Relaxed structures from a DFT study of a free-standing (001) film of 6 cation layers cut from polar orthorhombic (Pca21) Hf0.5Zr0.5O2; polar axis c, Hf and Zr in alternate planes, 1×2 cell, with 3 × (OH⁻ added on the positive face and H⁺ added on the negative face) per 53 Å² cell

They can include metastable forms, forms that only their symmetry keeps from distorting, and reference structures, such as a clean host or a free molecule. Many lattices were held, and may come from another functional. Learned potentials proposed many of the starting structures, and made any amorphous part.

A film (6 H, 12 Hf, 51 O and 12 Zr atoms), relaxed in r2SCAN+rVV10:
81
Lattice="5.0381 0 0 -0.0032 10.4978 0 0 0 30.3" pbc="T T F"
H 2.105 7.262 7.009
O 2.839 6.678 7.255
H 3.928 10.161 7.412
O 3.395 3.797 7.49
O 3.19 9.526 7.525
H 4.702 5.243 7.56
O 0.185 0.882 8.01
O 0.206 5.873 8.074
O 0.81 8.478 8.377
Hf 2.159 5.029 8.481
Zr 4.055 7.744 8.679
Zr 4.306 2.533 8.759
Hf 1.614 10.241 8.765
O 1.009 3.459 9.032
O 2.767 1.268 9.699
O 2.659 6.485 9.869
O 3.283 4.042 10.028
O 3.094 9.113 10.024
O 4.96 7.126 10.631
O 0.703 9.903 10.682
O 4.94 1.981 10.832
Zr 1.738 2.852 11.027
Zr 1.637 8.037 11.161
Hf 3.929 0.205 11.265
Hf 4.014 5.459 11.378
O 0.805 4.591 11.564
O 2.424 1.346 12.363
O 2.567 6.636 12.439
O 3.033 3.899 12.539
O 2.917 9.271 12.52
O 0.536 8.516 13.122
O 4.774 0.702 13.179
O 4.751 5.926 13.393
Hf 1.547 5.065 13.595
Hf 1.467 10.302 13.686
Zr 3.806 7.74 13.84
Zr 3.815 2.434 13.854
O 0.617 3.288 14.033
O 2.375 1.225 14.948
O 2.229 6.515 14.976
O 2.84 4.004 15.064
O 2.709 9.146 15.054
O 0.301 9.837 15.62
O 4.57 7.18 15.774
O 4.542 1.958 15.903
Zr 1.339 2.804 16.117
Zr 1.295 8.068 16.251
Hf 3.602 0.161 16.359
Hf 3.6 5.451 16.402
O 0.413 4.59 16.556
O 2.034 1.339 17.501
O 2.205 6.631 17.519
O 2.648 3.896 17.607
O 2.552 9.265 17.593
O 0.178 8.548 18.188
O 4.397 0.693 18.28
O 4.393 5.932 18.409
Hf 1.159 5.057 18.62
Hf 1.101 10.323 18.791
Zr 3.506 7.723 18.913
Zr 3.413 2.424 18.966
O 0.191 3.322 19.097
O 1.977 1.221 20.048
O 1.874 6.514 20.01
O 2.368 9.142 20.108
O 2.392 4.006 20.167
O 4.983 9.779 20.817
O 4.277 7.159 20.864
O 4.238 1.857 20.966
Zr 0.888 2.948 21.269
Zr 1.061 7.968 21.321
Hf 3.201 0.141 21.351
Hf 3.091 5.48 21.49
O 4.825 4.534 21.701
O 1.9 1.498 22.534
O 1.982 6.778 22.607
O 2.387 9.337 22.732
O 2.14 4.092 22.798
H 2.726 8.549 23.178
H 2.247 1.983 23.291
H 1.533 4.663 23.286

A film (6 H, 12 Hf, 51 O and 12 Zr atoms), relaxed in r2SCAN+rVV10:
81
Lattice="5.0381 0 0 -0.0032 10.4978 0 0 0 30.6" pbc="T T F"
H 3.694 4.252 7.013
H 2.069 7.29 7.326
O 2.74 6.626 7.56
O 3.196 3.765 7.68
H 3.905 10.111 7.702
O 3.148 9.499 7.788
O 0.15 0.893 8.338
O 0.763 8.506 8.611
O 0.083 5.867 8.708
Hf 1.924 5.159 8.871
Zr 4.084 7.641 8.99
Hf 1.614 10.218 9.047
Zr 4.301 2.521 9.109
O 1.025 3.369 9.295
O 2.761 1.263 9.999
O 2.579 6.518 10.224
O 3.236 4.052 10.28
O 3.065 9.119 10.312
O 4.894 7.214 11.035
O 0.692 9.917 10.975
O 4.911 1.997 11.119
Zr 1.742 2.844 11.318
Zr 1.625 8.06 11.495
Hf 3.913 0.182 11.551
Hf 4.008 5.464 11.643
O 0.805 4.605 11.799
O 2.421 1.347 12.655
O 2.561 6.63 12.748
O 3.033 3.904 12.809
O 2.915 9.275 12.823
O 4.773 0.703 13.465
O 0.548 8.524 13.465
O 4.753 5.915 13.672
Hf 1.552 5.075 13.877
Hf 1.466 10.318 13.995
Zr 3.82 2.44 14.135
Zr 3.808 7.729 14.13
O 0.624 3.288 14.297
O 2.382 1.236 15.241
O 2.842 4.01 15.346
O 2.231 6.515 15.271
O 2.724 9.152 15.351
O 0.317 9.861 15.935
O 4.575 7.184 16.06
O 4.548 1.969 16.181
Zr 1.343 2.813 16.401
Zr 1.298 8.079 16.538
Hf 3.606 0.172 16.653
Hf 3.599 5.458 16.692
O 0.412 4.596 16.841
O 2.035 1.353 17.79
O 2.203 6.643 17.809
O 2.646 3.907 17.895
O 2.552 9.276 17.886
O 0.175 8.557 18.48
O 4.397 0.709 18.57
O 4.391 5.942 18.694
Hf 1.156 5.067 18.908
Hf 1.099 10.333 19.077
Zr 3.502 7.732 19.205
Zr 3.406 2.436 19.26
O 0.183 3.337 19.392
O 1.969 1.23 20.338
O 1.868 6.522 20.3
O 2.361 9.151 20.399
O 2.384 4.015 20.458
O 4.974 9.787 21.109
O 4.27 7.166 21.154
O 4.228 1.866 21.258
Hf 3.192 0.149 21.642
Zr 0.878 2.958 21.561
Zr 1.053 7.978 21.61
Hf 3.082 5.49 21.783
O 4.814 4.541 21.998
O 1.888 1.504 22.823
O 1.972 6.788 22.898
O 2.38 9.346 23.024
O 2.129 4.102 23.089
H 2.717 8.556 23.467
H 2.231 1.982 23.587
H 1.519 4.673 23.575

A film (6 H, 12 Hf, 51 O and 12 Zr atoms), relaxed in r2SCAN+rVV10:
81
Lattice="5.0381 0 0 -0.0032 10.4978 0 0 0 30.6" pbc="T T F"
H 3.69 4.242 6.982
H 2.069 7.287 7.308
O 2.741 6.624 7.54
O 3.197 3.76 7.655
H 3.908 10.107 7.679
O 3.15 9.496 7.765
O 0.154 0.889 8.313
O 0.764 8.502 8.58
O 0.085 5.863 8.691
Hf 1.926 5.154 8.849
Zr 4.087 7.637 8.968
Hf 1.616 10.212 9.023
Zr 4.304 2.516 9.085
O 1.028 3.364 9.271
O 2.765 1.258 9.975
O 2.583 6.513 10.202
O 3.24 4.047 10.255
O 3.067 9.113 10.289
O 0.695 9.911 10.95
O 4.898 7.212 11.013
O 4.915 1.992 11.096
Zr 1.747 2.838 11.293
Hf 3.917 0.178 11.527
Zr 1.629 8.055 11.474
Hf 4.014 5.459 11.617
O 0.811 4.599 11.775
O 2.426 1.343 12.632
O 2.569 6.624 12.724
O 3.039 3.899 12.785
O 2.922 9.271 12.8
O 4.78 0.699 13.441
O 0.557 8.52 13.441
O 4.761 5.909 13.647
Hf 1.56 5.069 13.853
Hf 1.472 10.315 13.973
Zr 3.828 2.436 14.11
Zr 3.817 7.724 14.104
O 0.632 3.282 14.274
O 2.392 1.232 15.218
O 2.242 6.511 15.245
O 2.851 4.006 15.321
O 2.735 9.149 15.33
O 0.326 9.86 15.906
O 4.589 7.179 16.031
O 4.554 1.967 16.162
Zr 1.351 2.807 16.378
Zr 1.309 8.078 16.513
Hf 3.613 0.167 16.632
Hf 3.612 5.456 16.663
O 0.424 4.592 16.817
O 2.046 1.351 17.768
O 2.219 6.641 17.781
O 2.659 3.906 17.868
O 2.562 9.274 17.871
O 0.183 8.552 18.434
O 4.408 0.708 18.55
O 4.405 5.939 18.672
Hf 1.172 5.069 18.882
Hf 1.097 10.314 19.067
Zr 3.42 2.441 19.222
Zr 3.516 7.731 19.182
O 0.201 3.334 19.366
O 1.985 1.229 20.31
O 1.895 6.52 20.269
O 2.403 4.011 20.43
O 2.377 9.13 20.391
O 4.977 9.784 21.035
O 4.293 7.162 21.133
O 4.244 1.879 21.241
Zr 0.898 2.958 21.532
Hf 3.215 0.157 21.579
Zr 1.077 7.952 21.619
Hf 3.108 5.491 21.748
O 4.848 4.534 21.973
O 1.957 1.523 22.858
O 1.955 6.726 22.856
O 2.254 9.423 22.955
O 2.188 4.076 23.063
H 2.387 2.191 23.415
H 1.594 4.642 23.574
H 1.819 9.97 23.618

A film (6 H, 12 Hf, 51 O and 12 Zr atoms), relaxed in r2SCAN+rVV10:
81
Lattice="5.0381 0 0 -0.0032 10.4978 0 0 0 30.5" pbc="T T F"
H 2.477 7.219 6.984
O 3.192 6.642 7.282
O 3.703 3.752 7.515
H 4.198 10.145 7.45
H 5.031 5.25 7.573
O 3.463 9.503 7.563
O 0.477 0.815 8.058
O 0.543 5.875 8.081
Hf 2.478 4.978 8.493
O 1.18 8.418 8.613
Zr 4.384 7.711 8.737
Zr 4.606 2.487 8.801
Hf 1.931 10.239 8.852
O 1.293 3.445 9.04
O 3.048 1.25 9.742
O 2.977 6.46 9.874
O 3.557 4.012 10.069
O 3.453 9.111 10.054
O 0.192 7.111 10.713
O 0.214 1.91 10.806
O 1.021 9.85 10.869
Zr 2.011 2.86 11.068
Zr 1.984 7.961 11.073
Hf 4.224 0.197 11.349
Hf 4.241 5.45 11.479
O 0.992 4.526 11.605
O 2.695 1.347 12.381
O 2.704 6.61 12.46
O 3.219 3.903 12.615
O 3.111 9.188 12.556
O 5 0.694 13.226
O 4.965 6.009 13.376
Hf 1.708 5.027 13.664
Hf 1.754 10.337 13.672
Zr 3.928 2.397 14.017
Zr 3.898 7.682 14.037
O 0.645 8.648 13.96
O 0.658 3.356 14.126
O 2.369 1.237 15.003
O 2.338 6.48 15.02
O 2.883 3.971 15.182
O 2.85 9.238 15.18
O 4.631 1.81 15.897
O 4.599 7.126 15.919
Zr 1.34 2.861 16.249
Zr 1.347 8.078 16.249
Hf 3.523 0.213 16.66
O 0.252 4.5 16.721
Hf 3.513 5.471 16.651
O 0.253 9.717 16.726
O 1.99 1.388 17.575
O 1.967 6.64 17.6
O 2.495 3.947 17.779
O 2.491 9.172 17.789
O 4.263 0.807 18.495
O 4.251 6.074 18.507
Hf 0.958 5.051 18.832
Hf 0.968 10.299 18.813
Zr 3.187 2.43 19.27
O 4.929 3.428 19.315
Zr 3.143 7.662 19.306
O 4.874 8.731 19.408
O 1.608 1.242 20.143
O 1.601 6.472 20.192
O 2.107 3.987 20.38
O 2.067 9.254 20.406
O 3.916 1.808 21.134
O 3.907 7.05 21.159
Zr 0.495 8.25 21.522
Zr 0.598 2.888 21.557
Hf 2.677 0.265 21.774
Hf 2.76 5.405 21.761
O 4.472 4.479 21.952
O 4.356 9.698 22.079
O 1.501 1.558 22.747
O 1.548 6.842 22.79
O 1.851 4.1 23.057
O 1.699 9.383 23.068
H 2.317 3.363 23.468
H 1.885 7.39 23.51
H 1.047 9.939 23.516
